Relaxed surfaces of GeSeS (Pmmn)

Miller indices refer to the conventional cell with roughly a = 3.5 Å, b = 3.7 Å, c = 11.3 Å. A slab's termination, or an adsorbate's site, needn't be the most stable one. Unless it was free, the lattice is the bulk crystal's, which may come from another functional.

A (001) slab (2 Ge, 2 S and 2 Se atoms), relaxed in r2SCAN+D4:
6
Lattice="3.529 0 0 0 3.6349 0 0 0 22.3697" pbc="T T F"
Se 2.647 0.909 6.95
Ge 2.647 2.726 8.466
S 0.882 2.726 9.864
S 2.647 0.909 12.506
Ge 0.882 0.909 13.903
Se 0.882 2.726 15.419

A (001) slab (2 Ge, 2 S and 2 Se atoms), relaxed in r2SCAN+D4:
6
Lattice="3.529 0 0 0 3.6349 0 0 0 22.5251" pbc="T T F"
S 2.647 0.909 6.95
Ge 0.882 0.909 8.348
Se 0.882 2.726 9.864
Se 2.647 0.909 12.661
Ge 2.647 2.726 14.177
S 0.882 2.726 15.575
